Relaxed surfaces of IrRh6Mg14Cu21 (R-3)

Miller indices refer to the conventional cell with roughly a = 12.8 Å, c = 12.9 Å. A slab's termination, or an adsorbate's site, needn't be the most stable one. Unless it was free, the lattice is the bulk crystal's, which may come from another functional.

A (0001) slab with C added as an adsorbate (1 C, 42 Cu, 2 Ir, 28 Mg and 12 Rh atoms), relaxed in r2SCAN with the first 42 atoms held:
85
Lattice="12.7709 0 0 6.3855 11.0599 0 0 0 21.3053" pbc="T T F"
Cu 9.128 0.508 6.034
Cu 6.814 1.313 6.042
Cu 4.576 2.089 6.041
Cu 2.261 2.9 6.034
Cu 8.673 2.919 6.041
Cu 12.793 3.679 6.039
Cu 4.115 4.502 6.042
Cu 10.466 4.469 6.049
Cu 8.227 5.245 6.042
Cu 5.907 6.052 6.041
Cu 12.318 6.083 6.043
Cu 16.439 6.83 6.049
Cu 14.115 7.626 6.043
Cu 7.767 7.651 6.034
Cu 11.88 8.411 6.043
Cu 9.56 9.202 6.039
Cu 15.96 9.24 6.039
Cu 11.408 10.821 6.049
Cu 13.239 1.349 6.05
Cu 7.32 9.981 6.05
Cu 17.754 10.791 6.05
Mg 2.732 0.526 7.566
Mg 10.95 2.103 7.566
Mg 6.385 3.687 7.564
Mg 14.595 5.266 7.561
Mg 10.034 6.848 7.561
Mg 5.475 8.432 7.566
Mg 13.684 10.007 7.561
Ir 0 0 8.076
Rh 8.21 1.583 8.073
Rh 3.652 3.159 8.073
Rh 11.861 4.742 8.078
Rh 7.295 6.318 8.073
Rh 15.505 7.901 8.078
Rh 10.947 9.477 8.078
Mg 5.472 1.053 8.59
Mg 13.681 2.628 8.585
Mg 9.123 4.212 8.59
Mg 4.562 5.794 8.59
Mg 12.771 7.373 8.587
Mg 8.206 8.957 8.585
Mg 16.425 10.534 8.585
Cu 6.846 5.022 10.135
Cu 1.365 0.272 10.202
Cu 7.729 0.268 10.224
Cu 11.845 1.042 10.213
Cu 3.212 1.836 10.23
Cu 9.566 1.832 10.227
Cu 7.306 2.654 10.187
Cu 5.023 3.439 10.184
Cu 11.404 3.412 10.217
Cu 2.741 4.202 10.219
Cu 13.233 4.989 10.208
Cu 10.948 5.779 10.207
Cu 8.664 6.575 10.218
Cu 15.053 6.578 10.21
Cu 6.383 7.367 10.225
Cu 10.481 8.148 10.199
Cu 16.871 8.166 10.214
Cu 14.594 8.955 10.201
Cu 5.933 9.735 10.203
Cu 12.306 9.727 10.208
Cu 10.026 10.518 10.213
Mg 5.432 0.952 11.831
Mg 13.712 2.624 11.828
Mg 9.127 4.202 11.802
Mg 4.554 5.79 11.801
Mg 12.771 7.347 11.804
Mg 8.196 8.932 11.805
Mg 16.382 10.542 11.835
Rh 2.695 0.482 12.317
Rh 10.936 2.089 12.323
Ir 6.394 3.715 12.318
Rh 14.601 5.247 12.318
Rh 10.051 6.835 12.316
Rh 5.457 8.445 12.32
Rh 13.678 9.946 12.314
Mg 11.857 4.715 12.736
Mg 15.505 7.877 12.742
Mg 19.14 11.049 12.74
Mg 8.132 1.555 12.83
Mg 3.682 3.105 12.835
Mg 7.299 6.314 12.766
Mg 10.926 9.423 12.751
C 5.942 2.477 13.501

A (0001) slab with C added as an adsorbate (1 C, 42 Cu, 2 Ir, 28 Mg and 12 Rh atoms), relaxed in r2SCAN with the first 42 atoms held:
85
Lattice="12.7709 0 0 6.3855 11.0599 0 0 0 21.3053" pbc="T T F"
Cu 9.128 0.508 6.034
Cu 6.814 1.313 6.042
Cu 4.576 2.089 6.041
Cu 2.261 2.9 6.034
Cu 8.673 2.919 6.041
Cu 12.793 3.679 6.039
Cu 4.115 4.502 6.042
Cu 10.466 4.469 6.049
Cu 8.227 5.245 6.042
Cu 5.907 6.052 6.041
Cu 12.318 6.083 6.043
Cu 16.439 6.83 6.049
Cu 14.115 7.626 6.043
Cu 7.767 7.651 6.034
Cu 11.88 8.411 6.043
Cu 9.56 9.202 6.039
Cu 15.96 9.24 6.039
Cu 11.408 10.821 6.049
Cu 13.239 1.349 6.05
Cu 7.32 9.981 6.05
Cu 17.754 10.791 6.05
Mg 2.732 0.526 7.566
Mg 10.95 2.103 7.566
Mg 6.385 3.687 7.564
Mg 14.595 5.266 7.561
Mg 10.034 6.848 7.561
Mg 5.475 8.432 7.566
Mg 13.684 10.007 7.561
Ir 0 0 8.076
Rh 8.21 1.583 8.073
Rh 3.652 3.159 8.073
Rh 11.861 4.742 8.078
Rh 7.295 6.318 8.073
Rh 15.505 7.901 8.078
Rh 10.947 9.477 8.078
Mg 5.472 1.053 8.59
Mg 13.681 2.628 8.585
Mg 9.123 4.212 8.59
Mg 4.562 5.794 8.59
Mg 12.771 7.373 8.587
Mg 8.206 8.957 8.585
Mg 16.425 10.534 8.585
Cu 3.189 1.849 10.12
Cu 5.025 3.439 10.089
Cu 7.822 0.225 10.174
Cu 11.888 1.062 10.219
Cu 9.598 1.851 10.209
Cu 7.31 2.623 10.243
Cu 11.419 3.429 10.217
Cu 2.732 4.216 10.234
Cu 13.224 5.017 10.176
Cu 10.948 5.799 10.213
Cu 8.66 6.56 10.206
Cu 15.067 6.582 10.177
Cu 6.378 7.346 10.213
Cu 10.459 8.17 10.21
Cu 16.893 8.165 10.214
Cu 14.62 8.93 10.204
Cu 5.969 9.738 10.211
Cu 12.343 9.689 10.173
Cu 1.404 0.275 10.346
Cu 6.847 4.978 10.323
Cu 10.051 10.547 10.28
Mg 5.694 0.824 11.559
Mg 13.75 2.688 11.798
Mg 9.137 4.21 11.784
Mg 4.535 5.756 11.756
Mg 12.732 7.399 11.806
Mg 8.202 8.912 11.778
Mg 16.428 10.525 11.815
Rh 10.961 2.107 12.323
Rh 14.495 5.386 12.297
Rh 10.008 6.857 12.322
Rh 5.5 8.437 12.318
Rh 13.748 9.931 12.314
Ir 6.006 3.364 12.388
Rh 3.25 1.013 12.464
Mg 12.76 0.017 12.709
Mg 7.264 6.29 12.735
Mg 10.95 9.501 12.746
Mg 8.213 1.589 12.754
Mg 11.856 4.744 12.756
Mg 15.534 7.858 12.773
C 4.668 2.193 12.913
Mg 3.25 3.721 13.458

A (0001) slab with C added as an adsorbate (1 C, 42 Cu, 2 Ir, 28 Mg and 12 Rh atoms), relaxed in r2SCAN with the first 42 atoms held:
85
Lattice="12.7709 0 0 6.3855 11.0599 0 0 0 21.3053" pbc="T T F"
Cu 9.128 0.508 6.034
Cu 6.814 1.313 6.042
Cu 4.576 2.089 6.041
Cu 2.261 2.9 6.034
Cu 8.673 2.919 6.041
Cu 12.793 3.679 6.039
Cu 4.115 4.502 6.042
Cu 10.466 4.469 6.049
Cu 8.227 5.245 6.042
Cu 5.907 6.052 6.041
Cu 12.318 6.083 6.043
Cu 16.439 6.83 6.049
Cu 14.115 7.626 6.043
Cu 7.767 7.651 6.034
Cu 11.88 8.411 6.043
Cu 9.56 9.202 6.039
Cu 15.96 9.24 6.039
Cu 11.408 10.821 6.049
Cu 13.239 1.349 6.05
Cu 7.32 9.981 6.05
Cu 17.754 10.791 6.05
Mg 2.732 0.526 7.566
Mg 10.95 2.103 7.566
Mg 6.385 3.687 7.564
Mg 14.595 5.266 7.561
Mg 10.034 6.848 7.561
Mg 5.475 8.432 7.566
Mg 13.684 10.007 7.561
Ir 0 0 8.076
Rh 8.21 1.583 8.073
Rh 3.652 3.159 8.073
Rh 11.861 4.742 8.078
Rh 7.295 6.318 8.073
Rh 15.505 7.901 8.078
Rh 10.947 9.477 8.078
Mg 5.472 1.053 8.59
Mg 13.681 2.628 8.585
Mg 9.123 4.212 8.59
Mg 4.562 5.794 8.59
Mg 12.771 7.373 8.587
Mg 8.206 8.957 8.585
Mg 16.425 10.534 8.585
Cu 1.367 0.274 10.207
Cu 7.753 0.262 10.204
Cu 11.85 1.047 10.207
Cu 3.193 1.844 10.209
Cu 9.578 1.843 10.209
Cu 7.306 2.631 10.192
Cu 5.011 3.418 10.192
Cu 11.411 3.421 10.211
Cu 2.736 4.215 10.204
Cu 6.84 5.011 10.192
Cu 13.231 5.001 10.206
Cu 10.949 5.791 10.204
Cu 8.668 6.583 10.204
Cu 15.052 6.586 10.204
Cu 6.386 7.373 10.209
Cu 10.487 8.161 10.206
Cu 16.874 8.171 10.211
Cu 14.596 8.958 10.206
Cu 5.939 9.739 10.207
Cu 12.312 9.742 10.204
Cu 10.028 10.527 10.211
Mg 5.465 1.032 11.774
Mg 13.695 2.639 11.817
Mg 9.145 4.217 11.774
Mg 4.547 5.812 11.774
Mg 12.771 7.373 11.805
Mg 8.209 8.94 11.817
Mg 16.409 10.541 11.817
Rh 2.726 0.523 12.314
Rh 10.955 2.1 12.314
Rh 14.591 5.274 12.311
Rh 10.043 6.847 12.311
Rh 5.475 8.438 12.314
Rh 13.679 9.999 12.311
Ir 6.385 3.687 12.395
Mg 0 0 12.74
Mg 8.199 1.586 12.745
Mg 3.659 3.166 12.745
Mg 11.852 4.738 12.739
Mg 7.298 6.308 12.745
Mg 15.513 7.896 12.739
Mg 10.948 9.487 12.739
C 6.385 3.687 14.125

A (3-1-21) slab with C added as an adsorbate (1 C, 42 Cu, 2 Ir, 28 Mg and 12 Rh atoms), relaxed in r2SCAN with the first 53 atoms held:
85
Lattice="8.5332 0 0 3.0701 17.8808 0 0 0 22.2929" pbc="T T F"
Cu 8.115 0.658 5.942
Cu 3.688 3.239 5.94
Cu 7.428 10.887 5.941
Cu 3.009 13.447 5.944
Mg 2.374 0.764 6.548
Mg 10.224 10.975 6.549
Mg 6.5 3.306 6.558
Mg 2.021 5.818 6.584
Mg 6.128 8.421 6.593
Mg 5.802 13.498 6.552
Mg 9.908 16.05 6.558
Cu 8.667 2.055 7.838
Cu 2.191 3.336 7.836
Cu 4.266 4.593 7.846
Cu 7.988 12.267 7.845
Cu 10.046 13.549 7.843
Cu 6.638 0.736 7.855
Rh 4.417 2.018 7.925
Cu 6.326 5.867 7.863
Cu 8.367 7.109 7.866
Cu 1.889 8.385 7.869
Cu 3.9 9.658 7.885
Rh 8.196 9.688 7.924
Cu 5.951 10.951 7.853
Rh 3.733 12.226 7.928
Cu 3.594 14.794 7.862
Cu 5.648 16.067 7.881
Cu 7.664 17.329 7.876
Rh 3.418 17.359 7.933
Ir 8.498 4.607 7.981
Rh 4.082 7.149 7.958
Rh 7.826 14.821 7.968
Mg 2.42 0.681 9.392
Mg 6.518 3.239 9.388
Mg 2.073 5.789 9.388
Mg 6.176 8.343 9.393
Mg 10.267 10.902 9.396
Mg 5.832 13.45 9.393
Mg 9.929 16.005 9.391
Cu 5.292 0.636 9.896
Cu 0.852 3.196 9.899
Cu 4.942 5.751 9.896
Cu 9.045 8.301 9.896
Cu 4.615 10.85 9.897
Cu 8.704 13.405 9.894
Cu 4.264 15.966 9.897
Mg 8.161 0.597 10.401
Mg 3.724 3.151 10.4
Mg 7.823 5.7 10.397
Mg 3.381 8.259 10.4
Mg 7.483 10.813 10.405
Mg 3.038 13.363 10.404
Mg 7.137 15.921 10.401
Cu 7.284 13.479 11.734
Rh 1.731 1.791 11.837
Rh 5.392 9.442 11.812
Rh 9.211 17.136 11.819
Cu 3.909 0.541 11.919
Cu 5.964 1.813 11.94
Cu 8.045 3.068 11.945
Cu 1.566 4.354 11.935
Rh 5.826 4.388 11.869
Cu 3.596 5.663 11.93
Rh 1.355 6.949 11.875
Cu 5.639 6.956 11.913
Cu 7.647 8.2 11.895
Cu 9.696 9.529 11.894
Cu 3.162 10.807 11.913
Cu 5.241 12.032 11.92
Cu 9.431 14.652 11.9
Cu 2.883 15.913 11.935
Cu 4.942 17.164 11.922
Rh 5.094 14.603 11.95
Ir 9.419 12.046 12.131
Mg 8.146 0.557 13.202
Mg 3.764 3.137 13.232
Mg 7.866 5.653 13.241
Mg 3.397 8.223 13.213
Mg 3.134 13.301 13.221
Mg 7.16 15.899 13.208
Mg 7.283 10.392 13.336
C 8.11 12.476 13.332
Cu 6.567 3.155 13.848
Cu 2.12 5.733 13.845
Cu 6.337 13.13 13.801

A (3-1-21) slab with C added as an adsorbate (1 C, 42 Cu, 2 Ir, 28 Mg and 12 Rh atoms), relaxed in r2SCAN with the first 52 atoms held:
85
Lattice="8.5332 0 0 3.0701 17.8808 0 0 0 22.2929" pbc="T T F"
Cu 6.572 3.133 5.946
Cu 2.133 5.714 5.942
Cu 5.864 13.364 5.94
Mg 8.177 0.549 6.587
Mg 3.769 3.109 6.556
Mg 7.873 5.624 6.552
Mg 3.43 8.184 6.595
Mg 7.53 10.784 6.582
Mg 3.073 13.266 6.589
Mg 7.185 15.824 6.591
Cu 5.969 1.79 7.849
Cu 8.05 3.05 7.85
Cu 1.573 4.338 7.848
Cu 5.3 12.003 7.846
Cu 7.367 13.286 7.828
Cu 3.914 0.512 7.865
Rh 5.83 4.369 7.925
Cu 3.608 5.65 7.855
Rh 1.364 6.919 7.922
Cu 5.66 6.94 7.885
Cu 7.669 8.218 7.869
Cu 9.719 9.502 7.869
Cu 3.23 10.737 7.871
Rh 5.116 14.584 7.919
Cu 9.418 14.583 7.859
Cu 2.883 15.883 7.87
Cu 4.941 17.154 7.865
Rh 1.743 1.782 7.963
Rh 5.473 9.449 7.961
Ir 9.589 12.011 7.97
Rh 9.217 17.104 7.96
Mg 8.161 0.597 9.391
Mg 3.724 3.151 9.393
Mg 7.823 5.7 9.396
Mg 3.381 8.259 9.393
Mg 7.483 10.813 9.388
Mg 3.038 13.363 9.388
Mg 7.137 15.921 9.392
Cu 5.292 0.636 9.897
Cu 0.852 3.196 9.894
Cu 4.942 5.751 9.897
Cu 9.045 8.301 9.896
Cu 4.615 10.85 9.896
Cu 8.704 13.405 9.899
Cu 4.264 15.966 9.896
Mg 2.42 0.681 10.401
Mg 6.518 3.239 10.404
Mg 2.073 5.789 10.405
Mg 6.176 8.343 10.4
Mg 10.267 10.902 10.397
Mg 5.832 13.45 10.4
Mg 9.929 16.005 10.401
Cu 2.273 3.145 11.723
Rh 4.164 7.157 11.814
Rh 7.838 14.81 11.828
Rh 3.427 17.33 11.848
Rh 4.442 2 11.94
Cu 8.649 1.974 11.897
Cu 4.324 4.566 11.924
Cu 6.394 5.794 11.918
Cu 8.39 7.077 11.892
Cu 1.911 8.401 11.892
Cu 3.921 9.642 11.914
Rh 8.204 9.656 11.873
Cu 5.964 10.936 11.932
Rh 3.738 12.207 11.866
Cu 7.997 12.248 11.938
Cu 10.052 13.526 11.948
Cu 3.601 14.771 11.929
Cu 5.654 16.038 11.903
Cu 7.661 17.319 11.912
Cu 6.634 0.7 11.964
Ir 8.668 4.565 12.122
Mg 6.433 3.262 13.242
Mg 6.159 8.378 13.212
Mg 10.23 10.947 13.243
Mg 5.809 13.467 13.236
Mg 9.936 16.021 13.232
Mg 2.402 0.696 13.253
C 1.444 4.131 13.325
Mg 2.275 6.211 13.336
Cu 3.209 3.47 13.798
Cu 7.437 10.867 13.846
Cu 3.011 13.426 13.85
Cu 8.141 0.613 13.854

A (3-1-21) slab with C added as an adsorbate (1 C, 42 Cu, 2 Ir, 28 Mg and 12 Rh atoms), relaxed in r2SCAN with the first 53 atoms held:
85
Lattice="8.5332 0 0 3.0701 17.8808 0 0 0 22.2929" pbc="T T F"
Cu 8.115 0.658 5.942
Cu 3.688 3.239 5.94
Cu 7.428 10.887 5.941
Cu 3.009 13.447 5.944
Mg 2.374 0.764 6.548
Mg 10.224 10.975 6.549
Mg 6.5 3.306 6.558
Mg 2.021 5.818 6.584
Mg 6.128 8.421 6.593
Mg 5.802 13.498 6.552
Mg 9.908 16.05 6.558
Cu 8.667 2.055 7.838
Cu 2.191 3.336 7.836
Cu 4.266 4.593 7.846
Cu 7.988 12.267 7.845
Cu 10.046 13.549 7.843
Cu 6.638 0.736 7.855
Rh 4.417 2.018 7.925
Cu 6.326 5.867 7.863
Cu 8.367 7.109 7.866
Cu 1.889 8.385 7.869
Cu 3.9 9.658 7.885
Rh 8.196 9.688 7.924
Cu 5.951 10.951 7.853
Rh 3.733 12.226 7.928
Cu 3.594 14.794 7.862
Cu 5.648 16.067 7.881
Cu 7.664 17.329 7.876
Rh 3.418 17.359 7.933
Ir 8.498 4.607 7.981
Rh 4.082 7.149 7.958
Rh 7.826 14.821 7.968
Mg 2.42 0.681 9.392
Mg 6.518 3.239 9.388
Mg 2.073 5.789 9.388
Mg 6.176 8.343 9.393
Mg 10.267 10.902 9.396
Mg 5.832 13.45 9.393
Mg 9.929 16.005 9.391
Cu 5.292 0.636 9.896
Cu 0.852 3.196 9.899
Cu 4.942 5.751 9.896
Cu 9.045 8.301 9.896
Cu 4.615 10.85 9.897
Cu 8.704 13.405 9.894
Cu 4.264 15.966 9.897
Mg 8.161 0.597 10.401
Mg 3.724 3.151 10.4
Mg 7.823 5.7 10.397
Mg 3.381 8.259 10.4
Mg 7.483 10.813 10.405
Mg 3.038 13.363 10.404
Mg 7.137 15.921 10.401
Rh 1.742 1.769 11.828
Rh 5.496 9.435 11.819
Rh 9.216 17.11 11.821
Cu 3.913 0.513 11.925
Cu 5.967 1.794 11.945
Cu 8.057 3.044 11.947
Cu 1.585 4.321 11.938
Rh 5.843 4.368 11.869
Cu 3.621 5.631 11.937
Rh 1.378 6.898 11.86
Cu 5.659 6.935 11.907
Cu 7.677 8.18 11.917
Cu 5.318 12.009 11.928
Ir 9.552 12.049 11.943
Rh 5.116 14.585 11.875
Cu 2.879 15.889 11.921
Cu 4.943 17.144 11.934
Cu 9.74 9.402 12.035
Cu 3.327 10.658 11.992
Cu 7.358 13.315 11.982
Cu 9.414 14.598 11.955
C 10.345 10.905 13.128
Mg 8.165 0.537 13.204
Mg 3.774 3.104 13.237
Mg 7.887 5.631 13.239
Mg 3.454 8.158 13.232
Mg 7.41 10.742 13.229
Mg 3.111 13.31 13.243
Mg 7.184 15.843 13.203
Cu 6.582 3.134 13.848
Cu 2.144 5.699 13.843
Cu 5.844 13.347 13.86

A (3-1-21) slab (42 Cu, 2 Ir, 28 Mg and 12 Rh atoms), relaxed in r2SCAN with the first 53 atoms held:
84
Lattice="8.5332 0 0 3.0701 17.8808 0 0 0 22.2929" pbc="T T F"
Cu 8.115 0.658 5.942
Cu 3.688 3.239 5.94
Cu 7.428 10.887 5.941
Cu 3.009 13.447 5.944
Mg 2.374 0.764 6.548
Mg 10.224 10.975 6.549
Mg 6.5 3.306 6.558
Mg 2.021 5.818 6.584
Mg 6.128 8.421 6.593
Mg 5.802 13.498 6.552
Mg 9.908 16.05 6.558
Cu 8.667 2.055 7.838
Cu 2.191 3.336 7.836
Cu 4.266 4.593 7.846
Cu 7.988 12.267 7.845
Cu 10.046 13.549 7.843
Cu 6.638 0.736 7.855
Rh 4.417 2.018 7.925
Cu 6.326 5.867 7.863
Cu 8.367 7.109 7.866
Cu 1.889 8.385 7.869
Cu 3.9 9.658 7.885
Rh 8.196 9.688 7.924
Cu 5.951 10.951 7.853
Rh 3.733 12.226 7.928
Cu 3.594 14.794 7.862
Cu 5.648 16.067 7.881
Cu 7.664 17.329 7.876
Rh 3.418 17.359 7.933
Ir 8.498 4.607 7.981
Rh 4.082 7.149 7.958
Rh 7.826 14.821 7.968
Mg 2.42 0.681 9.392
Mg 6.518 3.239 9.388
Mg 2.073 5.789 9.388
Mg 6.176 8.343 9.393
Mg 10.267 10.902 9.396
Mg 5.832 13.45 9.393
Mg 9.929 16.005 9.391
Cu 5.292 0.636 9.896
Cu 0.852 3.196 9.899
Cu 4.942 5.751 9.896
Cu 9.045 8.301 9.896
Cu 4.615 10.85 9.897
Cu 8.704 13.405 9.894
Cu 4.264 15.966 9.897
Mg 8.161 0.597 10.401
Mg 3.724 3.151 10.4
Mg 7.823 5.7 10.397
Mg 3.381 8.259 10.4
Mg 7.483 10.813 10.405
Mg 3.038 13.363 10.404
Mg 7.137 15.921 10.401
Rh 1.746 1.786 11.833
Rh 5.475 9.452 11.831
Ir 9.592 12.014 11.827
Rh 9.217 17.106 11.83
Cu 3.915 0.51 11.928
Cu 5.97 1.792 11.942
Cu 8.052 3.051 11.944
Cu 1.575 4.343 11.94
Rh 5.833 4.373 11.87
Cu 3.61 5.654 11.937
Rh 1.365 6.924 11.869
Cu 5.658 6.945 11.904
Cu 7.67 8.219 11.928
Cu 9.718 9.504 11.926
Cu 3.231 10.74 11.923
Cu 5.3 12.007 11.94
Rh 5.118 14.588 11.873
Cu 9.42 14.586 11.93
Cu 2.884 15.887 11.927
Cu 4.938 17.159 11.93
Cu 7.368 13.289 11.962
Mg 8.174 0.55 13.21
Mg 3.77 3.115 13.236
Mg 7.871 5.635 13.241
Mg 3.43 8.19 13.199
Mg 7.521 10.793 13.211
Mg 3.076 13.283 13.199
Mg 7.184 15.825 13.202
Cu 6.576 3.133 13.845
Cu 2.132 5.717 13.848
Cu 5.875 13.353 13.846
